Relaxed structures from a DFT study of AlCl4 adsorbed on Al-terminated θ-CuAl2(001)

They can include metastable forms and reference structures, such as a clean host or a free molecule. Learned potentials proposed many of the starting structures, and made any amorphous part.

A slab (Al65Cl4Cu24), relaxed in rev-vdW-DF2 with the first 48 atoms held:
93
Lattice="12.0884 0 0 0 12.0884 0 0 0 25" pbc="T T F"
Al 3.979 0.957 6
Al 10.023 0.957 6
Al 0.957 2.065 6
Al 7.001 2.065 6
Al 5.088 3.979 6
Al 11.132 3.979 6
Al 2.065 5.088 6
Al 8.11 5.088 6
Al 3.979 7.001 6
Al 10.023 7.001 6
Al 0.957 8.11 6
Al 7.001 8.11 6
Al 5.088 10.023 6
Al 11.132 10.023 6
Al 2.065 11.132 6
Al 8.11 11.132 6
Cu 0 0 7.218
Cu 6.044 0 7.218
Cu 3.022 3.022 7.218
Cu 9.066 3.022 7.218
Cu 0 6.044 7.218
Cu 6.044 6.044 7.218
Cu 3.022 9.066 7.218
Cu 9.066 9.066 7.218
Al 2.065 0.957 8.435
Al 8.11 0.957 8.435
Al 5.088 2.065 8.435
Al 11.132 2.065 8.435
Al 0.957 3.979 8.435
Al 7.001 3.979 8.435
Al 3.979 5.088 8.435
Al 10.023 5.088 8.435
Al 2.065 7.001 8.435
Al 8.11 7.001 8.435
Al 5.088 8.11 8.435
Al 11.132 8.11 8.435
Al 0.957 10.023 8.435
Al 7.001 10.023 8.435
Al 3.979 11.132 8.435
Al 10.023 11.132 8.435
Cu 0 0 9.653
Cu 6.044 0 9.653
Cu 3.022 3.022 9.653
Cu 9.066 3.022 9.653
Cu 0 6.044 9.653
Cu 6.044 6.044 9.653
Cu 3.022 9.066 9.653
Cu 9.066 9.066 9.653
Al 3.965 0.953 10.813
Al 10.017 0.953 10.823
Al 0.941 2.094 10.814
Al 6.972 2.094 10.809
Al 5.069 3.998 10.823
Al 11.142 3.976 10.803
Al 8.114 5.101 10.813
Al 10.012 6.981 10.814
Al 0.957 8.109 10.808
Al 6.972 8.125 10.815
Al 5.09 10.013 10.804
Al 11.147 10.008 10.799
Al 2.086 11.142 10.813
Al 8.113 11.138 10.823
Al 2.078 5.095 10.9
Al 3.971 6.989 10.9
Cu 0.002 0.018 12.12
Cu 6.04 0.026 12.118
Cu 2.987 3.031 12.115
Cu 9.041 3.026 12.118
Cu 0.021 6.031 12.15
Cu 6.036 6.079 12.115
Cu 3.036 9.045 12.15
Cu 9.049 9.064 12.12
Al 11.195 2.173 13.047
Al 6.894 9.961 13.047
Al 2.123 0.908 13.091
Al 8.153 0.914 13.087
Al 5.086 2.119 13.106
Al 6.949 3.981 13.106
Al 10.021 5.081 13.127
Al 8.159 6.943 13.091
Al 11.137 8.154 13.075
Al 0.913 10.019 13.076
Al 3.985 11.133 13.127
Al 10.005 11.15 13.102
Al 3.983 5.084 13.151
Al 0.985 3.992 13.328
Al 1.926 7.14 13.265
Al 5.075 8.082 13.327
Cl 1.453 4.076 15.558
Al 3.33 5.734 15.609
Cl 1.693 7.373 15.627
Cl 4.99 7.613 15.556
Cl 3.997 5.071 17.516

A slab (Al65Cl4Cu24), relaxed in rev-vdW-DF2 with the first 48 atoms held:
93
Lattice="12.0884 0 0 0 12.0884 0 0 0 25" pbc="T T F"
Al 3.979 0.957 6
Al 10.023 0.957 6
Al 0.957 2.065 6
Al 7.001 2.065 6
Al 5.088 3.979 6
Al 11.132 3.979 6
Al 2.065 5.088 6
Al 8.11 5.088 6
Al 3.979 7.001 6
Al 10.023 7.001 6
Al 0.957 8.11 6
Al 7.001 8.11 6
Al 5.088 10.023 6
Al 11.132 10.023 6
Al 2.065 11.132 6
Al 8.11 11.132 6
Cu 0 0 7.218
Cu 6.044 0 7.218
Cu 3.022 3.022 7.218
Cu 9.066 3.022 7.218
Cu 0 6.044 7.218
Cu 6.044 6.044 7.218
Cu 3.022 9.066 7.218
Cu 9.066 9.066 7.218
Al 2.065 0.957 8.435
Al 8.11 0.957 8.435
Al 5.088 2.065 8.435
Al 11.132 2.065 8.435
Al 0.957 3.979 8.435
Al 7.001 3.979 8.435
Al 3.979 5.088 8.435
Al 10.023 5.088 8.435
Al 2.065 7.001 8.435
Al 8.11 7.001 8.435
Al 5.088 8.11 8.435
Al 11.132 8.11 8.435
Al 0.957 10.023 8.435
Al 7.001 10.023 8.435
Al 3.979 11.132 8.435
Al 10.023 11.132 8.435
Cu 0 0 9.653
Cu 6.044 0 9.653
Cu 3.022 3.022 9.653
Cu 9.066 3.022 9.653
Cu 0 6.044 9.653
Cu 6.044 6.044 9.653
Cu 3.022 9.066 9.653
Cu 9.066 9.066 9.653
Al 3.972 0.94 10.815
Al 10.002 0.939 10.802
Al 0.942 2.08 10.812
Al 6.988 2.086 10.805
Al 5.098 3.98 10.816
Al 11.134 3.977 10.83
Al 2.083 5.108 10.802
Al 8.111 5.116 10.796
Al 3.983 7.009 10.839
Al 9.994 6.999 10.795
Al 0.936 8.123 10.805
Al 6.992 8.118 10.813
Al 5.113 9.997 10.8
Al 11.13 10.013 10.816
Al 2.082 11.138 10.815
Al 8.102 11.128 10.839
Cu 6.056 0.003 12.124
Cu 3.025 3.013 12.12
Cu 9.07 3.048 12.12
Cu 12.062 6.04 12.12
Cu 6.033 6.079 12.149
Cu 3.02 9.055 12.124
Cu 9.031 9.078 12.149
Cu 0.009 12.085 12.12
Al 9.879 5.231 13.031
Al 2.117 0.904 13.087
Al 8.155 0.956 13.08
Al 5.138 2.112 13.085
Al 11.162 2.092 13.094
Al 0.93 3.949 13.094
Al 6.984 3.984 13.098
Al 3.93 5.108 13.093
Al 2.066 6.955 13.08
Al 11.127 8.127 13.098
Al 0.91 9.973 13.085
Al 3.975 11.136 13.098
Al 10.002 11.18 13.093
Al 5.085 8.159 13.181
Al 6.951 10.024 13.18
Al 8.011 7.1 13.271
Cl 7.943 7.169 15.822
Cl 4.558 8.022 15.762
Cl 7.086 10.555 15.766
Al 6.489 8.623 16.606
Cl 6.458 8.646 18.701

A slab (Al65Cl4Cu24), relaxed in rev-vdW-DF2 with the first 48 atoms held:
93
Lattice="12.0884 0 0 0 12.0884 0 0 0 25" pbc="T T F"
Al 3.979 0.957 6
Al 10.023 0.957 6
Al 0.957 2.065 6
Al 7.001 2.065 6
Al 5.088 3.979 6
Al 11.132 3.979 6
Al 2.065 5.088 6
Al 8.11 5.088 6
Al 3.979 7.001 6
Al 10.023 7.001 6
Al 0.957 8.11 6
Al 7.001 8.11 6
Al 5.088 10.023 6
Al 11.132 10.023 6
Al 2.065 11.132 6
Al 8.11 11.132 6
Cu 0 0 7.218
Cu 6.044 0 7.218
Cu 3.022 3.022 7.218
Cu 9.066 3.022 7.218
Cu 0 6.044 7.218
Cu 6.044 6.044 7.218
Cu 3.022 9.066 7.218
Cu 9.066 9.066 7.218
Al 2.065 0.957 8.435
Al 8.11 0.957 8.435
Al 5.088 2.065 8.435
Al 11.132 2.065 8.435
Al 0.957 3.979 8.435
Al 7.001 3.979 8.435
Al 3.979 5.088 8.435
Al 10.023 5.088 8.435
Al 2.065 7.001 8.435
Al 8.11 7.001 8.435
Al 5.088 8.11 8.435
Al 11.132 8.11 8.435
Al 0.957 10.023 8.435
Al 7.001 10.023 8.435
Al 3.979 11.132 8.435
Al 10.023 11.132 8.435
Cu 0 0 9.653
Cu 6.044 0 9.653
Cu 3.022 3.022 9.653
Cu 9.066 3.022 9.653
Cu 0 6.044 9.653
Cu 6.044 6.044 9.653
Cu 3.022 9.066 9.653
Cu 9.066 9.066 9.653
Al 3.97 0.936 10.8
Al 10.017 0.956 10.819
Al 0.957 2.071 10.819
Al 6.963 2.112 10.758
Al 11.152 3.97 10.8
Al 2.112 5.125 10.758
Al 9.976 6.963 10.758
Al 0.937 8.118 10.8
Al 5.126 9.976 10.758
Al 11.132 10.017 10.819
Al 2.071 11.132 10.819
Al 8.118 11.152 10.8
Al 5.087 4.028 10.901
Al 8.06 5.087 10.901
Al 4.029 7.001 10.901
Al 7.001 8.06 10.901
Cu 0 0 12.137
Cu 6.044 0 12.078
Cu 3.036 2.981 12.111
Cu 9.107 3.036 12.111
Cu 0 6.044 12.078
Cu 2.981 9.052 12.111
Cu 9.052 9.107 12.111
Cu 6.043 6.044 12.451
Al 5.178 2.098 13.027
Al 9.989 5.178 13.028
Al 2.098 6.911 13.027
Al 6.91 9.99 13.028
Al 2.138 0.865 13.085
Al 8.087 0.985 13.087
Al 11.223 2.138 13.085
Al 0.985 4.001 13.087
Al 11.103 8.087 13.087
Al 0.866 9.95 13.086
Al 4.001 11.103 13.087
Al 9.951 11.223 13.085
Al 7.122 3.838 13.271
Al 3.838 4.966 13.271
Al 8.249 7.121 13.27
Al 4.966 8.25 13.271
Al 6.043 6.044 14.956
Cl 7.461 4.276 15.605
Cl 4.277 4.627 15.607
Cl 7.81 7.46 15.606
Cl 4.626 7.811 15.606

A slab (Al65Cl4Cu24), relaxed in rev-vdW-DF2 with the first 48 atoms held:
93
Lattice="12.0884 0 0 0 12.0884 0 0 0 25" pbc="T T F"
Al 3.979 0.957 6
Al 10.023 0.957 6
Al 0.957 2.065 6
Al 7.001 2.065 6
Al 5.088 3.979 6
Al 11.132 3.979 6
Al 2.065 5.088 6
Al 8.11 5.088 6
Al 3.979 7.001 6
Al 10.023 7.001 6
Al 0.957 8.11 6
Al 7.001 8.11 6
Al 5.088 10.023 6
Al 11.132 10.023 6
Al 2.065 11.132 6
Al 8.11 11.132 6
Cu 0 0 7.218
Cu 6.044 0 7.218
Cu 3.022 3.022 7.218
Cu 9.066 3.022 7.218
Cu 0 6.044 7.218
Cu 6.044 6.044 7.218
Cu 3.022 9.066 7.218
Cu 9.066 9.066 7.218
Al 2.065 0.957 8.435
Al 8.11 0.957 8.435
Al 5.088 2.065 8.435
Al 11.132 2.065 8.435
Al 0.957 3.979 8.435
Al 7.001 3.979 8.435
Al 3.979 5.088 8.435
Al 10.023 5.088 8.435
Al 2.065 7.001 8.435
Al 8.11 7.001 8.435
Al 5.088 8.11 8.435
Al 11.132 8.11 8.435
Al 0.957 10.023 8.435
Al 7.001 10.023 8.435
Al 3.979 11.132 8.435
Al 10.023 11.132 8.435
Cu 0 0 9.653
Cu 6.044 0 9.653
Cu 3.022 3.022 9.653
Cu 9.066 3.022 9.653
Cu 0 6.044 9.653
Cu 6.044 6.044 9.653
Cu 3.022 9.066 9.653
Cu 9.066 9.066 9.653
Al 3.994 0.959 10.805
Al 10.014 0.959 10.801
Al 0.951 2.068 10.831
Al 11.132 3.959 10.822
Al 2.071 5.101 10.818
Al 8.113 5.096 10.803
Al 3.969 7.001 10.812
Al 10.009 6.993 10.815
Al 0.955 8.13 10.81
Al 6.969 8.151 10.78
Al 11.15 10.027 10.824
Al 2.104 11.159 10.79
Al 8.127 11.16 10.799
Al 6.988 2.051 10.905
Al 5.11 3.938 10.855
Al 5.074 10.061 10.89
Cu 0.028 0.007 12.122
Cu 2.995 3.039 12.109
Cu 6.032 6.037 12.105
Cu 12.087 6.045 12.128
Cu 3.063 9.111 12.139
Cu 9.1 9.086 12.112
Cu 6.059 12.08 12.135
Cu 9.019 3.014 12.164
Al 2.22 0.836 13.038
Al 5.004 2.034 13.145
Al 11.105 2.053 13.138
Al 0.871 3.913 13.096
Al 3.902 5.151 13.085
Al 9.967 5.157 13.077
Al 2.079 7.029 13.114
Al 8.105 7.035 13.085
Al 5.157 8.129 13.098
Al 11.207 8.169 13.087
Al 0.983 10.024 13.115
Al 7.019 9.983 13.096
Al 9.963 11.243 13.051
Al 7.054 4.105 13.214
Al 8.072 0.956 13.312
Al 4.108 11.068 13.457
Al 5.828 2.422 15.558
Cl 6.996 4.409 15.596
Cl 4.463 10.726 15.582
Cl 7.647 1.058 15.687
Cl 4.661 2.373 17.319

A slab (Al65Cl4Cu24), relaxed in rev-vdW-DF2 with the first 48 atoms held:
93
Lattice="12.0884 0 0 0 12.0884 0 0 0 25" pbc="T T F"
Al 3.979 0.957 6
Al 10.023 0.957 6
Al 0.957 2.065 6
Al 7.001 2.065 6
Al 5.088 3.979 6
Al 11.132 3.979 6
Al 2.065 5.088 6
Al 8.11 5.088 6
Al 3.979 7.001 6
Al 10.023 7.001 6
Al 0.957 8.11 6
Al 7.001 8.11 6
Al 5.088 10.023 6
Al 11.132 10.023 6
Al 2.065 11.132 6
Al 8.11 11.132 6
Cu 0 0 7.218
Cu 6.044 0 7.218
Cu 3.022 3.022 7.218
Cu 9.066 3.022 7.218
Cu 0 6.044 7.218
Cu 6.044 6.044 7.218
Cu 3.022 9.066 7.218
Cu 9.066 9.066 7.218
Al 2.065 0.957 8.435
Al 8.11 0.957 8.435
Al 5.088 2.065 8.435
Al 11.132 2.065 8.435
Al 0.957 3.979 8.435
Al 7.001 3.979 8.435
Al 3.979 5.088 8.435
Al 10.023 5.088 8.435
Al 2.065 7.001 8.435
Al 8.11 7.001 8.435
Al 5.088 8.11 8.435
Al 11.132 8.11 8.435
Al 0.957 10.023 8.435
Al 7.001 10.023 8.435
Al 3.979 11.132 8.435
Al 10.023 11.132 8.435
Cu 0 0 9.653
Cu 6.044 0 9.653
Cu 3.022 3.022 9.653
Cu 9.066 3.022 9.653
Cu 0 6.044 9.653
Cu 6.044 6.044 9.653
Cu 3.022 9.066 9.653
Cu 9.066 9.066 9.653
Al 3.961 0.947 10.793
Al 10.016 0.929 10.794
Al 0.958 2.056 10.841
Al 6.985 2.069 10.826
Al 5.09 3.962 10.817
Al 11.15 3.957 10.793
Al 2.076 5.102 10.813
Al 8.125 5.104 10.812
Al 3.969 6.995 10.813
Al 10.022 7.003 10.828
Al 0.941 8.143 10.795
Al 7.003 8.123 10.818
Al 5.107 10.017 10.816
Al 11.143 10.03 10.817
Al 2.077 11.143 10.816
Al 8.129 11.138 10.797
Cu 6.06 0.002 12.122
Cu 2.994 3.021 12.144
Cu 9.041 3.013 12.117
Cu 6.049 6.045 12.125
Cu 12.086 6.061 12.117
Cu 3.041 9.086 12.116
Cu 9.097 9.085 12.147
Cu 0.035 12.078 12.153
Al 8.226 0.833 13.039
Al 3.917 11.247 13.04
Al 5.07 2.064 13.118
Al 11.127 2.096 13.066
Al 6.931 3.922 13.083
Al 0.881 3.962 13.07
Al 3.942 5.131 13.093
Al 10.004 5.095 13.095
Al 2.095 6.997 13.083
Al 8.157 6.964 13.095
Al 5.14 8.154 13.091
Al 11.241 8.205 13.054
Al 7.001 10.008 13.107
Al 1.041 10.032 13.213
Al 2.041 0.994 13.251
Al 10.128 11.1 13.252
Cl 1.716 9.973 15.721
Cl 1.39 1.342 15.784
Cl 10.57 11.284 15.892
Al 0.529 11.584 16.61
Cl 0.611 11.598 18.705
